Relaxed structures: Fm-3m RbBr(100) on R-3c RhF3(10-14)

3 cells of RbBr(100) on 2 of RhF3(10-14), with [011] along [1-210]; the film is strained by −0.2% and −1.2% in the plane and +0.4% along its normal. The learned potential PET-MAD placed the film on the substrate, for up to three pairs of terminations. DFT then relaxed up to 6 Å on each side of the interface, with the rest of the substrate held and the rest of the film rigid, and the same atoms of each slab alone.

The strained slab of Fm-3m RbBr(100) alone (18 Br and 18 Rb atoms), relaxed in r2SCAN+rVV10:
36
Lattice="4.8371 0 0 0 14.3629 0 0 0 30.24" pbc="T T F"
Rb 2.596 0.085 6.531
Br 0.179 2.484 6.534
Rb 2.599 4.875 6.529
Br 0.181 7.274 6.528
Rb 2.593 9.665 6.532
Br 0.174 12.056 6.527
Rb 0.202 2.476 9.948
Rb 0.201 7.258 9.947
Br 2.617 0.083 9.954
Br 2.616 4.872 9.959
Br 2.616 9.655 9.961
Rb 0.199 12.051 9.952
Rb 2.614 0.071 13.399
Br 0.195 2.465 13.399
Rb 2.614 4.859 13.399
Br 0.195 7.253 13.399
Rb 2.614 9.646 13.399
Br 0.195 12.04 13.399
Br 2.614 0.071 16.84
Rb 0.195 2.465 16.84
Br 2.614 4.859 16.84
Rb 0.195 7.253 16.84
Br 2.614 9.646 16.84
Rb 0.195 12.04 16.84
Rb 2.625 0.08 20.288
Br 0.191 2.465 20.281
Rb 2.625 4.868 20.288
Br 0.191 7.253 20.281
Rb 2.625 9.655 20.288
Br 0.191 12.041 20.281
Br 2.613 0.07 23.712
Rb 0.195 2.466 23.713
Br 2.613 4.858 23.712
Rb 0.195 7.253 23.713
Br 2.613 9.646 23.712
Rb 0.195 12.041 23.713

The interface (18 Br, 108 F, 18 Rb and 36 Rh atoms), relaxed in r2SCAN+rVV10:
180
Lattice="4.8371 0 0 0 14.3629 0 0 0 56" pbc="T T F"
F 0.694 2.489 6.633
F 0.694 9.671 6.633
F 1.481 6.884 7.347
F 1.481 14.065 7.347
F 4.023 0.888 8.283
F 0.854 4.483 8.302
F 4.023 8.069 8.283
F 0.854 11.664 8.302
Rh 0.029 2.668 8.36
Rh 0.046 6.296 8.388
Rh 0.029 9.849 8.36
Rh 0.046 13.478 8.388
F 1.658 2.009 9.232
F 1.658 9.19 9.232
F 3.222 5.536 9.278
F 3.222 12.718 9.278
F 4.034 3.061 10.179
F 0.796 6.673 10.153
F 4.034 10.242 10.179
F 0.796 13.855 10.153
F 3.247 0.551 11.01
Rh 2.417 2.352 11.043
F 1.585 4.142 11.041
Rh 2.419 5.931 11.031
F 3.247 7.732 11.01
Rh 2.417 9.533 11.043
F 1.585 11.323 11.041
Rh 2.419 13.113 11.031
F 0.792 1.61 11.908
F 4.041 5.216 11.908
F 0.792 8.791 11.908
F 4.041 12.397 11.908
F 3.21 2.725 12.816
F 1.627 6.316 12.816
F 3.21 9.907 12.816
F 1.627 13.498 12.816
F 4.001 0.201 13.678
Rh 0 1.996 13.678
F 0.836 3.792 13.678
Rh 0 5.587 13.678
F 4.001 7.382 13.678
Rh 0 9.178 13.678
F 0.836 10.973 13.678
Rh 0 12.768 13.678
F 1.627 1.267 14.54
F 3.21 4.858 14.54
F 1.627 8.448 14.54
F 3.21 12.039 14.54
F 4.046 2.393 15.45
F 0.791 5.983 15.45
F 4.046 9.574 15.45
F 0.791 13.165 15.45
Rh 2.419 1.663 16.311
F 1.583 3.459 16.311
Rh 2.419 5.254 16.311
F 3.254 7.05 16.311
Rh 2.419 8.845 16.311
F 1.583 10.64 16.311
Rh 2.419 12.436 16.311
F 3.254 14.231 16.311
F 0.791 0.934 17.173
F 4.046 4.525 17.173
F 0.791 8.116 17.173
F 4.046 11.706 17.173
F 3.21 2.06 18.083
F 1.627 5.651 18.083
F 3.21 9.241 18.083
F 1.627 12.832 18.083
Rh 0 1.331 18.944
F 0.836 3.126 18.944
Rh 0 4.922 18.944
F 4.001 6.717 18.944
Rh 0 8.512 18.944
F 0.836 10.308 18.944
Rh 0 12.103 18.944
F 4.001 13.898 18.944
F 1.627 0.602 19.806
F 3.21 4.192 19.806
F 1.627 7.783 19.806
F 3.21 11.374 19.806
F 4.046 1.727 20.716
F 0.791 5.318 20.716
F 4.046 8.909 20.716
F 0.791 12.499 20.716
Rh 2.419 0.998 21.577
F 1.583 2.793 21.577
Rh 2.419 4.589 21.577
F 3.254 6.384 21.577
Rh 2.419 8.18 21.577
F 1.583 9.975 21.577
Rh 2.419 11.77 21.577
F 3.254 13.566 21.577
F 0.791 0.269 22.439
F 4.046 3.86 22.439
F 0.791 7.45 22.439
F 4.046 11.041 22.439
F 3.21 1.395 23.349
F 1.627 4.985 23.349
F 3.21 8.576 23.349
F 1.627 12.167 23.349
Rh 0 0.665 24.211
F 0.836 2.461 24.211
Rh 0 4.256 24.211
F 4.001 6.052 24.211
Rh 0 7.847 24.211
F 0.836 9.642 24.211
Rh 0 11.438 24.211
F 4.001 13.233 24.211
F 3.21 3.527 25.072
F 1.627 7.118 25.072
F 3.21 10.708 25.072
F 1.627 14.299 25.072
F 0.805 4.647 25.944
F 4.017 1.046 25.987
F 4.043 8.218 25.974
F 0.786 11.858 25.979
Rh 2.418 7.502 26.85
F 1.596 9.3 26.761
Rh 2.408 11.094 26.798
F 3.225 12.889 26.825
Rh 2.39 0.323 26.88
F 1.542 2.107 26.884
Rh 2.38 3.895 26.871
F 3.224 5.694 26.921
F 4.106 10.355 27.466
F 0.767 6.802 27.677
F 0.732 14.003 27.728
F 3.784 3.185 28.084
F 1.377 4.369 28.44
F 3.254 7.999 28.586
F 1.638 11.402 28.621
F 3.164 0.645 28.691
F 0.928 8.991 29.306
Rh 4.775 10.682 29.284
F 3.919 12.449 29.357
Rh 0.073 7.241 29.493
Rh 4.813 14.205 29.575
F 0.779 1.693 29.681
F 4.142 5.43 29.746
Rh 0.113 3.618 29.75
F 1.715 6.621 30.211
F 1.593 13.504 30.354
F 1.656 3.854 30.855
F 0.289 10.894 31.172
Br 4.144 7.953 31.764
Rb 2.602 11.197 32.021
Br 4.164 13.966 32.004
Rb 1.762 1.502 32.161
Br 4.096 3.538 32.219
Rb 1.742 5.814 32.567
Rb 4.581 8.643 35.489
Br 2.159 11.046 35.505
Rb 4.565 13.468 35.527
Br 2.131 1.467 35.65
Rb 4.549 3.825 35.645
Br 2.171 6.272 35.787
Rb 2.145 1.462 39.04
Br 4.564 3.856 39.04
Rb 2.145 6.25 39.04
Br 4.564 8.644 39.04
Rb 2.145 11.038 39.04
Br 4.564 13.431 39.04
Br 2.145 1.462 42.481
Rb 4.564 3.856 42.481
Br 2.145 6.25 42.481
Rb 4.564 8.644 42.481
Br 2.145 11.038 42.481
Rb 4.564 13.431 42.481
Rb 2.157 1.471 45.929
Br 4.559 3.856 45.922
Rb 2.157 6.259 45.929
Br 4.559 8.644 45.922
Rb 2.157 11.046 45.929
Br 4.559 13.432 45.922
Br 2.144 1.462 49.353
Rb 4.564 3.857 49.354
Br 2.144 6.249 49.353
Rb 4.564 8.644 49.354
Br 2.144 11.037 49.353
Rb 4.564 13.432 49.354

The interface (18 Br, 108 F, 18 Rb and 36 Rh atoms), relaxed in r2SCAN+rVV10:
180
Lattice="4.8371 0 0 0 14.3629 0 0 0 57.6" pbc="T T F"
F 0.785 2.162 6.671
F 4.013 5.749 6.681
F 0.785 9.343 6.671
F 4.013 12.93 6.681
F 3.984 0.779 8.27
Rh 0.007 2.562 8.314
F 0.839 4.372 8.267
Rh 4.819 6.154 8.311
F 3.984 7.961 8.27
Rh 0.007 9.743 8.314
F 0.839 11.553 8.267
Rh 4.819 13.335 8.311
F 1.643 1.957 9.21
F 3.193 5.538 9.213
F 1.643 9.139 9.21
F 3.193 12.719 9.213
F 3.989 3.077 10.093
F 0.849 6.67 10.087
F 3.989 10.258 10.093
F 0.849 13.852 10.087
F 3.252 0.557 10.996
Rh 2.408 2.35 11.006
F 1.583 4.148 10.993
Rh 2.428 5.941 11.005
F 3.252 7.739 10.996
Rh 2.408 9.531 11.006
F 1.583 11.329 10.993
Rh 2.428 13.123 11.005
F 0.787 1.609 11.871
F 4.048 5.204 11.872
F 0.787 8.79 11.871
F 4.048 12.385 11.872
F 3.21 2.725 12.776
F 1.627 6.316 12.776
F 3.21 9.907 12.776
F 1.627 13.498 12.776
F 4.001 0.201 13.637
Rh 0 1.996 13.637
F 0.836 3.792 13.637
Rh 0 5.587 13.637
F 4.001 7.382 13.637
Rh 0 9.178 13.637
F 0.836 10.973 13.637
Rh 0 12.768 13.637
F 1.627 1.267 14.499
F 3.21 4.858 14.499
F 1.627 8.448 14.499
F 3.21 12.039 14.499
F 4.046 2.393 15.409
F 0.791 5.983 15.409
F 4.046 9.574 15.409
F 0.791 13.165 15.409
Rh 2.419 1.663 16.271
F 1.583 3.459 16.271
Rh 2.419 5.254 16.271
F 3.254 7.05 16.271
Rh 2.419 8.845 16.271
F 1.583 10.64 16.271
Rh 2.419 12.436 16.271
F 3.254 14.231 16.271
F 0.791 0.934 17.132
F 4.046 4.525 17.132
F 0.791 8.116 17.132
F 4.046 11.706 17.132
F 3.21 2.06 18.042
F 1.627 5.651 18.042
F 3.21 9.241 18.042
F 1.627 12.832 18.042
Rh 0 1.331 18.904
F 0.836 3.126 18.904
Rh 0 4.922 18.904
F 4.001 6.717 18.904
Rh 0 8.512 18.904
F 0.836 10.308 18.904
Rh 0 12.103 18.904
F 4.001 13.898 18.904
F 1.627 0.602 19.765
F 3.21 4.192 19.765
F 1.627 7.783 19.765
F 3.21 11.374 19.765
F 4.046 1.727 20.675
F 0.791 5.318 20.675
F 4.046 8.909 20.675
F 0.791 12.499 20.675
Rh 2.419 0.998 21.537
F 1.583 2.793 21.537
Rh 2.419 4.589 21.537
F 3.254 6.384 21.537
Rh 2.419 8.18 21.537
F 1.583 9.975 21.537
Rh 2.419 11.77 21.537
F 3.254 13.566 21.537
F 0.791 0.269 22.398
F 4.046 3.86 22.398
F 0.791 7.45 22.398
F 4.046 11.041 22.398
F 3.21 1.395 23.308
F 1.627 4.985 23.308
F 3.21 8.576 23.308
F 1.627 12.167 23.308
Rh 0 0.665 24.17
F 0.836 2.461 24.17
Rh 0 4.256 24.17
F 4.001 6.052 24.17
Rh 0 7.847 24.17
F 0.836 9.642 24.17
Rh 0 11.438 24.17
F 4.001 13.233 24.17
F 3.21 3.527 25.032
F 1.627 7.118 25.032
F 3.21 10.708 25.032
F 1.627 14.299 25.032
F 4.049 1.05 25.94
F 0.784 4.638 25.941
F 4.052 8.233 25.94
F 0.788 11.825 25.939
Rh 2.425 0.309 26.803
F 1.587 2.101 26.814
Rh 2.409 3.899 26.807
F 3.243 5.694 26.808
Rh 2.425 7.492 26.797
F 1.59 9.288 26.793
Rh 2.415 11.084 26.795
F 3.253 12.877 26.802
F 4.018 3.183 27.682
F 0.821 6.758 27.661
F 4.014 10.346 27.67
F 0.829 13.942 27.693
F 3.186 0.691 28.598
F 1.644 4.262 28.615
F 3.174 7.862 28.599
F 1.664 11.463 28.591
Rh 0.002 7.262 29.443
Rh 0.018 10.843 29.442
Rh 4.826 0.071 29.475
F 0.818 1.864 29.539
Rh 4.817 3.669 29.487
F 3.991 5.464 29.508
F 0.855 9.043 29.461
F 4 12.626 29.494
F 4.018 0.476 31.138
F 4.079 7.659 31.132
F 0.822 11.246 31.107
F 0.697 4.036 31.202
Rb 0.055 1.73 33.45
Rb 0.039 6.391 33.49
Rb 4.796 11.235 33.679
Br 2.372 13.648 33.729
Br 2.501 4.057 33.796
Br 2.404 8.821 33.776
Br 0.002 1.658 37.098
Rb 2.42 4.046 37.128
Br 0.003 6.438 37.105
Rb 2.421 8.825 37.127
Br 0.002 11.234 37.145
Rb 2.42 13.64 37.101
Rb 0 1.654 40.546
Br 2.418 4.048 40.546
Rb 0 6.442 40.546
Br 2.418 8.836 40.546
Rb 0 11.23 40.546
Br 2.418 13.624 40.546
Br 0 1.654 43.987
Rb 2.418 4.048 43.987
Br 0 6.442 43.987
Rb 2.418 8.836 43.987
Br 0 11.23 43.987
Rb 2.418 13.624 43.987
Rb 0.011 1.663 47.435
Br 2.414 4.048 47.428
Rb 0.011 6.451 47.435
Br 2.414 8.836 47.428
Rb 0.011 11.239 47.435
Br 2.414 13.624 47.428
Br 4.836 1.654 50.859
Rb 2.419 4.049 50.86
Br 4.836 6.441 50.859
Rb 2.419 8.836 50.86
Br 4.836 11.229 50.859
Rb 2.419 13.624 50.86
